Relaxed structures from a DFT study of Fe on Mo's site in free-standing monolayer 2H-MoSe2

They can include metastable forms and reference structures, such as a clean host or a free molecule. Learned potentials proposed many of the starting structures, and made any amorphous part.

A slab (FeMo35Se72, net moment 2 μB), relaxed in HSE06:
108
Lattice="19.6876 0 0 -9.8438 17.05 0 0 0 19" pbc="T T F"
Se 3.309 1.915 7.839
Se 6.574 1.895 7.849
Se 9.851 1.893 7.846
Se 13.135 1.889 7.849
Se 4.929 4.747 7.848
Se 8.21 4.735 7.847
Se 11.493 4.731 7.849
Se 14.775 4.73 7.85
Se -1.629 4.758 7.834
Se 1.646 4.757 7.835
Se -3.281 7.581 7.849
Se 0.001 7.587 7.849
Se 3.282 7.585 7.845
Se 6.564 7.577 7.845
Se 9.848 7.573 7.846
Se 13.13 7.573 7.846
Se -4.927 10.424 7.847
Se -1.646 10.425 7.845
Se 1.635 10.423 7.846
Se 4.916 10.415 7.845
Se 8.197 10.408 7.848
Se 11.489 10.41 7.849
Se 6.547 13.246 7.835
Se 9.84 13.228 7.839
Se -6.575 13.273 7.837
Se -0.008 13.263 7.846
Se 3.273 13.256 7.849
Se -4.938 16.108 7.837
Se -1.647 16.105 7.847
Se 1.638 16.102 7.85
Se 4.908 16.082 7.833
Se 0.019 1.885 7.913
Se 16.427 1.883 7.864
Se -3.294 13.268 7.852
Se 8.221 16.091 7.914
Se -8.305 16.162 7.947
Mo 3.312 0.045 9.5
Mo 9.841 0.001 9.497
Fe 19.596 0.053 9.502
Mo 8.214 2.841 9.497
Mo 11.493 2.835 9.498
Mo 14.773 2.837 9.5
Mo -1.628 2.898 9.502
Mo 1.711 2.888 9.5
Mo 4.939 2.853 9.498
Mo -3.272 5.683 9.499
Mo 0.003 5.692 9.499
Mo 3.282 5.697 9.498
Mo 6.57 5.687 9.497
Mo 9.85 5.68 9.497
Mo 13.135 5.68 9.498
Mo -4.924 8.527 9.497
Mo -1.642 8.532 9.497
Mo 1.642 8.531 9.497
Mo 4.922 8.525 9.497
Mo 8.204 8.517 9.497
Mo 11.49 8.516 9.497
Mo 9.843 11.347 9.498
Mo -6.563 11.375 9.497
Mo -3.287 11.369 9.496
Mo -0.006 11.37 9.497
Mo 3.277 11.362 9.497
Mo 6.551 11.36 9.498
Mo 8.198 14.124 9.5
Mo -4.942 14.22 9.497
Mo -1.646 14.212 9.497
Mo 1.633 14.206 9.497
Mo 4.916 14.202 9.499
Mo 11.461 14.16 9.499
Mo -3.289 17.047 9.497
Mo 3.286 17.043 9.499
Mo 6.52 17.011 9.501
Se 0.02 1.886 11.09
Se 6.575 1.895 11.146
Se 9.85 1.893 11.149
Se 13.133 1.89 11.149
Se 16.426 1.883 11.138
Se 4.931 4.748 11.147
Se 8.21 4.736 11.147
Se 11.491 4.732 11.146
Se 14.774 4.732 11.149
Se -3.282 7.582 11.146
Se 0.001 7.589 11.147
Se 3.283 7.586 11.15
Se 6.564 7.577 11.148
Se 9.848 7.573 11.147
Se 13.13 7.573 11.149
Se -4.926 10.424 11.147
Se -1.646 10.426 11.148
Se 1.635 10.423 11.148
Se 4.916 10.415 11.15
Se 8.197 10.406 11.147
Se 11.49 10.409 11.146
Se -3.293 13.268 11.142
Se -0.008 13.263 11.148
Se 3.272 13.255 11.147
Se -1.647 16.104 11.147
Se 1.636 16.101 11.146
Se 8.221 16.09 11.089
Se -8.304 16.161 11.054
Se 3.311 1.915 11.161
Se -1.629 4.76 11.167
Se 1.647 4.758 11.164
Se 6.546 13.244 11.163
Se 9.841 13.226 11.16
Se -6.573 13.271 11.159
Se -4.936 16.107 11.159
Se 4.906 16.081 11.167

A slab (FeMo35Se72, net moment 2 μB), relaxed in HSE06:
108
Lattice="19.6876 0 0 -9.8438 17.05 0 0 0 19" pbc="T T F"
Se 9.846 1.891 7.849
Se 0.003 2.004 7.844
Se 4.918 4.734 7.849
Se 14.774 4.734 7.849
Se -1.644 4.793 7.841
Se 1.648 4.794 7.841
Se -3.282 7.597 7.847
Se 0.002 7.611 7.847
Se 3.286 7.597 7.847
Se 6.56 7.567 7.849
Se 9.846 7.561 7.849
Se 13.131 7.567 7.849
Se -4.92 10.42 7.847
Se -1.64 10.435 7.848
Se 1.643 10.435 7.848
Se 4.924 10.42 7.847
Se -6.565 13.248 7.838
Se 6.568 13.248 7.838
Se 9.846 13.197 7.835
Se 0.002 13.271 7.848
Se -4.934 16.092 7.839
Se 4.938 16.092 7.839
Se 3.254 1.893 7.863
Se 6.553 1.891 7.851
Se 13.139 1.891 7.851
Se 16.439 1.892 7.863
Se 8.202 4.726 7.851
Se 11.49 4.726 7.851
Se 8.198 10.393 7.85
Se 11.494 10.393 7.851
Se -3.286 13.265 7.853
Se 3.289 13.265 7.852
Se -8.27 16.091 7.903
Se -1.646 16.107 7.853
Se 1.65 16.107 7.853
Se 8.272 16.089 7.9
Fe -0.001 0.034 9.501
Mo 9.846 0.002 9.5
Mo 4.913 2.84 9.5
Mo 8.201 2.832 9.5
Mo 11.491 2.832 9.5
Mo 14.779 2.84 9.5
Mo -1.633 2.924 9.5
Mo 1.639 2.925 9.5
Mo -3.284 5.708 9.5
Mo 0.002 5.725 9.5
Mo 3.288 5.709 9.5
Mo 6.559 5.675 9.5
Mo 9.846 5.67 9.5
Mo 13.132 5.674 9.5
Mo -4.922 8.529 9.5
Mo -1.641 8.545 9.5
Mo 1.644 8.545 9.5
Mo 4.926 8.53 9.5
Mo 8.202 8.503 9.5
Mo 11.49 8.503 9.5
Mo 9.846 11.326 9.5
Mo -6.555 11.358 9.5
Mo -3.284 11.37 9.5
Mo 0.002 11.38 9.5
Mo 3.287 11.37 9.5
Mo 6.559 11.358 9.5
Mo 8.228 14.119 9.5
Mo 11.463 14.119 9.5
Mo -4.934 14.209 9.5
Mo -1.641 14.213 9.5
Mo 1.645 14.213 9.5
Mo 4.937 14.209 9.5
Mo -6.556 17.022 9.501
Mo -3.298 17.047 9.5
Mo 3.302 17.047 9.5
Mo 6.562 17.02 9.5
Se 3.254 1.893 11.138
Se 6.553 1.891 11.15
Se 13.139 1.891 11.149
Se 16.439 1.892 11.138
Se 8.202 4.726 11.149
Se 11.489 4.726 11.149
Se 8.198 10.393 11.149
Se 11.494 10.393 11.149
Se -3.286 13.265 11.147
Se 3.289 13.265 11.147
Se -8.27 16.09 11.099
Se -1.646 16.107 11.147
Se 1.65 16.107 11.147
Se 8.271 16.088 11.101
Se 9.846 1.891 11.151
Se 0.003 2.004 11.156
Se 4.918 4.735 11.151
Se 14.774 4.734 11.151
Se -1.644 4.794 11.16
Se 1.648 4.794 11.16
Se -3.282 7.597 11.152
Se 0.002 7.611 11.153
Se 3.286 7.598 11.153
Se 6.56 7.567 11.151
Se 9.846 7.561 11.15
Se 13.131 7.567 11.151
Se -4.92 10.42 11.153
Se -1.64 10.435 11.151
Se 1.643 10.435 11.151
Se 4.924 10.42 11.153
Se -6.565 13.248 11.162
Se 6.568 13.247 11.161
Se 9.846 13.197 11.165
Se 0.002 13.271 11.151
Se -4.934 16.091 11.162
Se 4.938 16.091 11.161

A slab (FeMo35Se72, net moment 4 μB), relaxed in HSE06:
108
Lattice="19.6876 0 0 -9.8438 17.05 0 0 0 19" pbc="T T F"
Se 9.843 1.894 7.848
Se 16.388 1.899 7.847
Se 4.92 4.74 7.85
Se 11.482 4.736 7.85
Se -1.64 4.753 7.834
Se 1.635 4.788 7.805
Se -3.283 7.583 7.848
Se 6.562 7.577 7.847
Se 9.843 7.575 7.85
Se 13.125 7.577 7.849
Se -4.918 10.415 7.848
Se -1.638 10.421 7.847
Se 1.641 10.423 7.847
Se 4.921 10.42 7.849
Se 8.2 10.411 7.85
Se 9.839 13.241 7.846
Se -6.549 13.253 7.835
Se 0.003 13.259 7.847
Se 6.551 13.254 7.842
Se -4.88 16.071 7.805
Se 1.641 16.101 7.849
Se 4.91 16.096 7.842
Se 3.272 1.889 7.883
Se 6.565 1.89 7.85
Se 13.117 1.895 7.85
Se 8.201 4.734 7.852
Se 14.764 4.742 7.853
Se -0.003 7.589 7.853
Se 3.284 7.587 7.851
Se 11.489 10.414 7.853
Se -3.273 13.252 7.853
Se 3.278 13.259 7.85
Se -1.631 16.1 7.851
Se 8.194 16.097 7.877
Se 0.007 1.851 7.951
Se -8.238 16.131 7.951
Mo 9.849 0.001 9.5
Mo 16.362 0.009 9.501
Mo 8.204 2.836 9.5
Mo 11.479 2.842 9.5
Mo 14.753 2.845 9.5
Mo 4.937 2.85 9.5
Mo 17.992 2.893 9.5
Mo 1.654 2.979 9.5
Mo -3.276 5.694 9.5
Mo 0.005 5.69 9.5
Mo 3.272 5.691 9.5
Mo 6.558 5.687 9.5
Mo 9.842 5.682 9.5
Mo 13.122 5.686 9.5
Mo -4.923 8.525 9.5
Mo -1.646 8.532 9.5
Mo 1.642 8.534 9.5
Mo 4.926 8.528 9.5
Mo 8.201 8.52 9.5
Mo 11.486 8.521 9.5
Mo -6.551 11.366 9.5
Mo -3.278 11.359 9.5
Mo 0.002 11.368 9.5
Mo 3.28 11.365 9.5
Mo 6.558 11.364 9.5
Mo 9.841 11.353 9.5
Mo 11.499 14.135 9.5
Mo -4.914 14.209 9.5
Mo -1.632 14.205 9.5
Mo 1.639 14.208 9.5
Mo 4.917 14.206 9.5
Mo 8.191 14.164 9.501
Mo -6.437 16.992 9.5
Mo -3.279 17.037 9.5
Mo 3.277 17.047 9.5
Fe 9.71 16.972 9.5
Se 0.008 1.85 11.049
Se -8.238 16.132 11.05
Se 3.272 1.889 11.117
Se 6.565 1.891 11.15
Se 4.92 4.74 11.15
Se 8.201 4.735 11.148
Se 14.763 4.742 11.148
Se -0.003 7.589 11.147
Se 3.284 7.587 11.149
Se 11.489 10.414 11.147
Se -3.273 13.252 11.147
Se -1.631 16.1 11.149
Se 8.195 16.097 11.123
Se 9.843 1.894 11.152
Se 13.116 1.895 11.151
Se 16.388 1.899 11.154
Se 11.482 4.737 11.15
Se -1.64 4.753 11.166
Se 1.635 4.788 11.195
Se -3.283 7.583 11.152
Se 6.562 7.577 11.152
Se 9.843 7.575 11.15
Se 13.125 7.577 11.152
Se -4.918 10.415 11.152
Se -1.638 10.421 11.152
Se 1.641 10.423 11.153
Se 4.92 10.419 11.152
Se 8.2 10.411 11.15
Se 9.839 13.241 11.155
Se -6.548 13.253 11.166
Se 0.003 13.259 11.153
Se 3.278 13.259 11.15
Se 6.551 13.253 11.159
Se -4.88 16.072 11.195
Se 1.64 16.101 11.152
Se 4.909 16.096 11.159

A slab (FeMo35Se72), relaxed in HSE06:
108
Lattice="19.6876 0 0 -9.8438 17.05 0 0 0 19" pbc="T T F"
Se 9.848 1.892 7.848
Se -1.635 4.766 7.836
Se 1.644 4.781 7.828
Se -3.282 7.585 7.849
Se -0.001 7.595 7.85
Se 3.284 7.59 7.848
Se 6.563 7.574 7.848
Se 9.847 7.569 7.849
Se 13.13 7.571 7.848
Se -4.923 10.42 7.848
Se -1.643 10.426 7.848
Se 1.638 10.426 7.848
Se 4.918 10.416 7.846
Se 6.556 13.247 7.838
Se 9.838 13.214 7.834
Se -6.572 13.262 7.84
Se -0.003 13.263 7.848
Se -4.921 16.092 7.83
Se 4.916 16.087 7.836
Se 0.015 1.909 7.911
Se 3.285 1.901 7.855
Se 6.566 1.893 7.851
Se 13.131 1.89 7.851
Se 16.419 1.886 7.858
Se 4.925 4.742 7.85
Se 8.206 4.732 7.851
Se 11.49 4.731 7.851
Se 14.772 4.734 7.85
Se 8.196 10.402 7.852
Se 11.492 10.404 7.852
Se -3.289 13.262 7.854
Se 3.28 13.258 7.852
Se -1.643 16.103 7.851
Se 1.64 16.101 7.851
Se 8.246 16.102 7.913
Se -8.292 16.145 7.95
Mo 9.844 0.001 9.5
Fe 19.587 0.066 9.5
Mo 4.931 2.848 9.5
Mo 8.208 2.837 9.5
Mo 11.489 2.836 9.5
Mo 14.771 2.839 9.5
Mo -1.648 2.903 9.5
Mo 1.683 2.931 9.5
Mo -3.276 5.691 9.5
Mo 0.004 5.701 9.5
Mo 3.282 5.698 9.5
Mo 6.564 5.683 9.5
Mo 9.848 5.677 9.5
Mo 13.132 5.679 9.5
Mo -4.922 8.526 9.5
Mo -1.643 8.535 9.5
Mo 1.642 8.535 9.5
Mo 4.924 8.527 9.5
Mo 8.202 8.511 9.5
Mo 11.49 8.511 9.5
Mo 9.844 11.34 9.5
Mo -6.556 11.367 9.5
Mo -3.285 11.365 9.5
Mo -0.003 11.371 9.5
Mo 3.28 11.363 9.5
Mo 6.55 11.359 9.5
Mo 8.215 14.117 9.5
Mo 11.453 14.131 9.5
Mo -4.935 14.216 9.5
Mo -1.642 14.209 9.5
Mo 1.637 14.207 9.5
Mo 4.924 14.206 9.5
Mo -6.51 17.048 9.5
Mo -3.289 17.045 9.5
Mo 3.287 17.043 9.5
Mo 6.526 17.024 9.5
Se -8.292 16.145 11.05
Se 0.015 1.909 11.089
Se 3.285 1.901 11.145
Se 6.567 1.893 11.149
Se 13.131 1.89 11.149
Se 16.419 1.886 11.142
Se 4.925 4.742 11.15
Se 8.206 4.732 11.149
Se 11.49 4.731 11.149
Se 14.772 4.734 11.149
Se -0.001 7.596 11.15
Se 8.196 10.402 11.147
Se 11.493 10.404 11.148
Se -3.289 13.262 11.145
Se 3.28 13.258 11.147
Se -1.643 16.103 11.148
Se 1.64 16.101 11.149
Se 8.246 16.102 11.086
Se 9.848 1.892 11.151
Se -1.635 4.766 11.164
Se 1.644 4.782 11.172
Se -3.282 7.585 11.15
Se 3.284 7.59 11.151
Se 6.563 7.574 11.151
Se 9.847 7.569 11.15
Se 13.129 7.571 11.151
Se -4.923 10.42 11.152
Se -1.643 10.426 11.151
Se 1.638 10.426 11.151
Se 4.918 10.417 11.153
Se 6.556 13.247 11.161
Se 9.838 13.213 11.166
Se -6.572 13.262 11.16
Se -0.003 13.263 11.151
Se -4.921 16.091 11.169
Se 4.916 16.087 11.164

A slab (FeMo35Se72, charge -1, net moment 3 μB), relaxed in r2SCAN+rVV10:
108
Lattice="19.822 0 0 -9.911 17.1663 0 0 0 19" pbc="T T F"
Se 3.312 1.912 7.842
Se 6.609 1.903 7.847
Se 9.91 1.904 7.843
Se 13.212 1.903 7.845
Se 16.51 1.912 7.84
Se -1.647 4.778 7.828
Se 1.647 4.777 7.83
Se 4.953 4.772 7.847
Se 8.258 4.767 7.846
Se 11.563 4.767 7.845
Se 14.868 4.772 7.846
Se -3.302 7.632 7.843
Se 0 7.632 7.847
Se 3.302 7.631 7.844
Se 6.605 7.63 7.844
Se 9.911 7.63 7.846
Se 13.217 7.63 7.844
Se -4.952 10.49 7.844
Se -1.651 10.491 7.842
Se 1.65 10.49 7.842
Se 4.952 10.489 7.843
Se 8.254 10.489 7.846
Se 11.568 10.489 7.846
Se -3.301 13.349 7.847
Se -0.001 13.349 7.842
Se 3.3 13.349 7.845
Se 9.911 13.341 7.841
Se -6.597 13.351 7.829
Se 6.596 13.35 7.828
Se -4.95 16.203 7.83
Se -1.651 16.209 7.844
Se 1.65 16.209 7.842
Se 4.949 16.202 7.827
Se 0 1.847 7.932
Se -8.311 16.242 7.932
Se 8.311 16.242 7.93
Fe 0 -0.001 9.499
Mo 3.361 0.014 9.502
Mo 16.46 0.014 9.498
Mo 1.693 2.903 9.501
Mo 4.961 2.864 9.502
Mo 8.261 2.858 9.501
Mo 11.56 2.858 9.5
Mo 14.86 2.864 9.499
Mo 18.128 2.904 9.5
Mo -3.294 5.728 9.5
Mo 0 5.723 9.501
Mo 3.294 5.728 9.502
Mo 6.606 5.725 9.502
Mo 9.911 5.721 9.501
Mo 13.216 5.725 9.5
Mo -4.953 8.584 9.501
Mo -1.653 8.587 9.501
Mo 1.652 8.587 9.501
Mo 4.953 8.584 9.501
Mo 8.256 8.582 9.501
Mo 11.566 8.582 9.501
Mo -6.597 11.449 9.501
Mo -3.3 11.441 9.501
Mo 0 11.443 9.501
Mo 3.3 11.441 9.5
Mo 6.597 11.448 9.5
Mo 9.911 11.437 9.5
Mo 8.243 14.247 9.499
Mo 11.579 14.247 9.501
Mo -4.954 14.304 9.501
Mo -1.648 14.303 9.501
Mo 1.647 14.303 9.5
Mo 4.954 14.304 9.499
Mo -3.303 17.154 9.501
Mo 0 17.163 9.5
Mo 3.303 17.154 9.499
Se -0.001 1.846 11.068
Se -8.313 16.242 11.069
Se 8.311 16.242 11.067
Se 3.312 1.912 11.161
Se 6.61 1.903 11.156
Se 9.911 1.904 11.157
Se 13.212 1.902 11.154
Se 16.509 1.911 11.158
Se -1.647 4.777 11.172
Se 1.646 4.777 11.173
Se 4.953 4.772 11.156
Se 8.258 4.767 11.156
Se 11.564 4.767 11.155
Se 14.868 4.771 11.154
Se -3.302 7.631 11.158
Se 0 7.632 11.155
Se 3.302 7.632 11.158
Se 6.605 7.63 11.158
Se 9.911 7.63 11.156
Se 13.217 7.63 11.157
Se -4.952 10.49 11.158
Se -1.65 10.491 11.159
Se 1.65 10.491 11.159
Se 4.952 10.49 11.158
Se 8.254 10.49 11.155
Se 11.567 10.489 11.155
Se -3.3 13.349 11.155
Se 0 13.349 11.159
Se 3.301 13.349 11.154
Se 9.91 13.341 11.16
Se -6.597 13.351 11.173
Se 6.596 13.351 11.171
Se -4.95 16.202 11.173
Se -1.65 16.209 11.158
Se 1.651 16.209 11.157
Se 4.95 16.203 11.171

A slab (FeMo35Se72, charge -1, net moment 3 μB), relaxed in r2SCAN+rVV10:
108
Lattice="19.822 0 0 -9.911 17.1663 0 0 0 19" pbc="T T F"
Se 3.333 1.931 7.837
Se 6.622 1.909 7.845
Se 9.924 1.905 7.843
Se 13.234 1.899 7.844
Se -1.634 4.786 7.834
Se 1.664 4.796 7.829
Se 4.967 4.782 7.844
Se 8.27 4.769 7.844
Se 11.578 4.764 7.845
Se 14.886 4.756 7.845
Se -3.301 7.632 7.844
Se 0.001 7.641 7.843
Se 3.305 7.639 7.84
Se 6.612 7.633 7.843
Se 9.919 7.629 7.843
Se 13.224 7.625 7.843
Se -4.961 10.499 7.843
Se -1.659 10.496 7.841
Se 1.643 10.493 7.841
Se 4.944 10.485 7.838
Se 8.255 10.485 7.844
Se 11.568 10.49 7.845
Se 3.289 13.342 7.841
Se 6.585 13.327 7.834
Se 9.901 13.337 7.835
Se -6.624 13.374 7.835
Se -3.316 13.359 7.847
Se -0.01 13.351 7.841
Se -4.967 16.219 7.83
Se -1.657 16.214 7.842
Se 1.645 16.207 7.842
Se 4.933 16.189 7.835
Se 0.039 1.916 7.877
Se 16.561 1.876 7.862
Se 8.231 16.172 7.86
Se -8.351 16.286 7.921
Mo 3.345 0.041 9.499
Fe 0.005 0.102 9.5
Mo 14.889 2.847 9.5
Mo -1.614 2.904 9.5
Mo 1.722 2.921 9.5
Mo 4.977 2.875 9.499
Mo 8.275 2.861 9.499
Mo 11.579 2.855 9.499
Mo -3.29 5.722 9.5
Mo 0.01 5.736 9.5
Mo 3.308 5.742 9.5
Mo 6.618 5.728 9.499
Mo 9.924 5.721 9.499
Mo 13.232 5.716 9.499
Mo -4.954 8.587 9.499
Mo -1.652 8.591 9.499
Mo 1.652 8.591 9.5
Mo 4.954 8.585 9.499
Mo 8.264 8.58 9.499
Mo 11.573 8.579 9.499
Mo -3.309 11.448 9.499
Mo -0.008 11.447 9.499
Mo 3.294 11.438 9.499
Mo 6.587 11.429 9.499
Mo 9.909 11.436 9.499
Mo -6.607 11.46 9.499
Mo 8.24 14.232 9.498
Mo -4.971 14.32 9.499
Mo -1.657 14.308 9.499
Mo 1.641 14.299 9.499
Mo 4.938 14.289 9.499
Mo 11.537 14.275 9.499
Mo 6.578 17.103 9.5
Mo -3.307 17.161 9.499
Mo -0.002 17.164 9.499
Mo 3.297 17.155 9.5
Se 0.04 1.918 11.125
Se 16.561 1.876 11.139
Se 8.235 16.173 11.135
Se -8.35 16.286 11.078
Se 3.334 1.93 11.162
Se 6.622 1.909 11.153
Se 9.924 1.905 11.155
Se 13.233 1.899 11.155
Se -1.634 4.786 11.167
Se 1.665 4.797 11.171
Se 4.967 4.782 11.155
Se 8.271 4.769 11.155
Se 11.578 4.764 11.154
Se 14.885 4.756 11.155
Se -3.301 7.633 11.155
Se 0.001 7.641 11.157
Se 3.305 7.64 11.159
Se 6.612 7.633 11.155
Se 9.92 7.629 11.155
Se 13.224 7.626 11.156
Se -4.961 10.499 11.155
Se -1.659 10.496 11.157
Se 1.643 10.493 11.158
Se 4.945 10.485 11.16
Se 8.255 10.485 11.154
Se 11.568 10.491 11.153
Se 3.289 13.342 11.157
Se 6.586 13.327 11.164
Se 9.9 13.337 11.163
Se -6.624 13.374 11.163
Se -3.316 13.359 11.151
Se -0.01 13.351 11.157
Se -4.966 16.219 11.168
Se -1.657 16.213 11.156
Se 1.644 16.206 11.156
Se 4.932 16.189 11.165

A slab (FeMo35Se72, charge -1, net moment 1 μB), relaxed in r2SCAN+rVV10:
108
Lattice="19.822 0 0 -9.911 17.1663 0 0 0 19" pbc="T T F"
Se 3.287 1.894 7.848
Se 6.599 1.899 7.845
Se 9.904 1.903 7.844
Se 13.203 1.902 7.847
Se 16.491 1.925 7.834
Se -1.656 4.791 7.819
Se 1.636 4.767 7.832
Se 4.943 4.761 7.847
Se 8.251 4.764 7.845
Se 11.558 4.767 7.845
Se 14.863 4.779 7.848
Se -3.304 7.638 7.841
Se 0 7.632 7.848
Se 3.301 7.627 7.844
Se 6.601 7.626 7.843
Se 9.906 7.628 7.845
Se 13.214 7.631 7.843
Se -4.948 10.487 7.841
Se -1.645 10.491 7.842
Se 1.656 10.492 7.842
Se 4.958 10.495 7.844
Se 8.253 10.49 7.847
Se 11.567 10.486 7.845
Se -6.588 13.337 7.832
Se -3.293 13.344 7.843
Se 0.007 13.349 7.842
Se 9.919 13.336 7.835
Se 3.313 13.355 7.85
Se 6.618 13.37 7.831
Se -4.943 16.196 7.835
Se -1.648 16.207 7.843
Se 1.653 16.209 7.842
Se 4.961 16.211 7.823
Se -0.03 1.829 7.947
Se -8.265 16.203 7.891
Se 8.396 16.309 7.981
Mo 16.454 0.039 9.5
Mo 1.65 2.888 9.5
Mo 4.946 2.851 9.5
Mo 8.251 2.855 9.5
Mo 11.551 2.858 9.5
Mo 14.849 2.868 9.5
Mo 18.083 2.931 9.5
Mo -3.294 5.739 9.5
Mo -0.007 5.719 9.5
Mo 3.288 5.718 9.5
Mo 6.598 5.719 9.5
Mo 9.904 5.72 9.5
Mo 13.208 5.727 9.5
Mo -4.953 8.585 9.5
Mo -1.653 8.588 9.5
Mo 1.654 8.587 9.5
Mo 4.953 8.583 9.5
Mo 8.252 8.58 9.5
Mo 11.562 8.581 9.5
Mo -6.593 11.439 9.5
Mo -3.296 11.439 9.5
Mo 0.005 11.444 9.5
Mo 3.306 11.443 9.5
Mo 9.913 11.437 9.5
Mo 6.603 11.459 9.5
Mo 11.58 14.235 9.5
Mo -4.945 14.295 9.5
Mo -1.644 14.3 9.5
Mo 1.653 14.305 9.5
Mo 4.971 14.317 9.5
Mo 8.274 14.263 9.5
Mo -6.575 17.141 9.5
Fe -9.715 17.161 9.5
Mo -3.302 17.155 9.5
Mo 0 17.161 9.5
Mo 3.305 17.15 9.5
Se 8.396 16.309 11.019
Se -0.03 1.829 11.052
Se -8.265 16.203 11.109
Se 3.286 1.894 11.153
Se 6.599 1.899 11.155
Se 9.904 1.903 11.156
Se 13.203 1.902 11.153
Se 16.491 1.925 11.166
Se -1.656 4.791 11.181
Se 1.636 4.767 11.168
Se 4.943 4.761 11.153
Se 8.251 4.764 11.155
Se 11.558 4.767 11.155
Se 14.863 4.779 11.152
Se -3.304 7.638 11.159
Se 0 7.632 11.152
Se 3.301 7.628 11.156
Se 6.601 7.626 11.157
Se 9.906 7.628 11.155
Se 13.213 7.631 11.157
Se -4.948 10.487 11.159
Se -1.645 10.491 11.158
Se 1.656 10.492 11.158
Se 4.958 10.495 11.156
Se 8.253 10.49 11.153
Se 11.567 10.486 11.154
Se -6.588 13.337 11.168
Se -3.293 13.344 11.157
Se 0.007 13.349 11.158
Se 9.919 13.336 11.165
Se 3.313 13.355 11.15
Se 6.618 13.37 11.169
Se -4.943 16.196 11.165
Se -1.648 16.207 11.157
Se 1.653 16.209 11.158
Se 4.961 16.211 11.177

A slab (FeMo35Se72, charge -1, net moment 5 μB), relaxed in r2SCAN+rVV10:
108
Lattice="19.822 0 0 -9.911 17.1663 0 0 0 19" pbc="T T F"
Se 3.327 1.918 7.84
Se 6.62 1.909 7.844
Se 9.918 1.905 7.843
Se 13.223 1.9 7.843
Se -1.64 4.809 7.806
Se 1.658 4.785 7.829
Se 4.961 4.778 7.846
Se 8.266 4.77 7.844
Se 11.573 4.766 7.846
Se 14.879 4.762 7.845
Se -3.304 7.635 7.845
Se 0.003 7.639 7.846
Se 3.304 7.635 7.84
Se 6.61 7.633 7.844
Se 9.916 7.631 7.844
Se 13.219 7.628 7.842
Se -4.955 10.493 7.842
Se -1.655 10.492 7.84
Se 1.645 10.49 7.84
Se 4.946 10.485 7.839
Se 8.256 10.492 7.846
Se 11.566 10.492 7.845
Se -0.007 13.347 7.84
Se 3.288 13.338 7.843
Se 6.587 13.336 7.836
Se -6.603 13.355 7.837
Se -3.303 13.35 7.844
Se 9.906 13.352 7.841
Se -4.944 16.21 7.834
Se -1.651 16.209 7.841
Se 1.639 16.205 7.843
Se 4.909 16.181 7.814
Se 0.015 1.87 7.918
Se 16.55 1.88 7.875
Se -8.252 16.224 7.857
Se 8.242 16.202 7.886
Fe 0.221 0.007 9.5
Mo 3.356 0.018 9.5
Mo 1.711 2.913 9.5
Mo 4.973 2.868 9.5
Mo 8.271 2.862 9.5
Mo 11.571 2.854 9.5
Mo 14.87 2.855 9.5
Mo -1.646 2.976 9.5
Mo -3.288 5.726 9.5
Mo 0.001 5.729 9.5
Mo 3.301 5.737 9.5
Mo 6.615 5.728 9.5
Mo 9.919 5.723 9.5
Mo 13.227 5.722 9.5
Mo -4.956 8.587 9.5
Mo -1.652 8.59 9.5
Mo 1.655 8.589 9.5
Mo 4.953 8.584 9.5
Mo 8.262 8.584 9.5
Mo 11.569 8.582 9.5
Mo -6.601 11.449 9.5
Mo -3.303 11.443 9.5
Mo -0.006 11.443 9.5
Mo 3.294 11.434 9.5
Mo 6.587 11.433 9.5
Mo 9.912 11.444 9.5
Mo -4.952 14.307 9.5
Mo -1.652 14.303 9.5
Mo 1.639 14.296 9.5
Mo 4.932 14.295 9.5
Mo 8.236 14.25 9.5
Mo 11.568 14.275 9.5
Mo 6.512 17.09 9.5
Mo -3.296 17.161 9.5
Mo -0.004 17.164 9.5
Mo 3.291 17.152 9.5
Se 0.015 1.87 11.082
Se 16.55 1.88 11.124
Se -8.251 16.224 11.142
Se 8.243 16.203 11.113
Se 3.327 1.918 11.16
Se 6.62 1.909 11.156
Se 9.919 1.905 11.157
Se 13.223 1.899 11.156
Se -1.64 4.809 11.194
Se 1.658 4.785 11.171
Se 4.962 4.778 11.154
Se 8.267 4.77 11.156
Se 11.573 4.766 11.153
Se 14.879 4.762 11.154
Se -3.304 7.636 11.155
Se 0.003 7.639 11.154
Se 3.304 7.635 11.16
Se 6.61 7.633 11.156
Se 9.916 7.631 11.155
Se 13.219 7.628 11.157
Se -4.955 10.493 11.158
Se -1.655 10.492 11.159
Se 1.645 10.49 11.159
Se 4.946 10.485 11.16
Se 8.256 10.492 11.154
Se 11.566 10.492 11.155
Se -3.303 13.35 11.156
Se -0.007 13.347 11.159
Se 3.288 13.338 11.157
Se 6.587 13.336 11.163
Se -6.603 13.355 11.162
Se 9.906 13.352 11.158
Se -4.943 16.21 11.166
Se -1.651 16.209 11.158
Se 1.64 16.205 11.157
Se 4.909 16.181 11.186
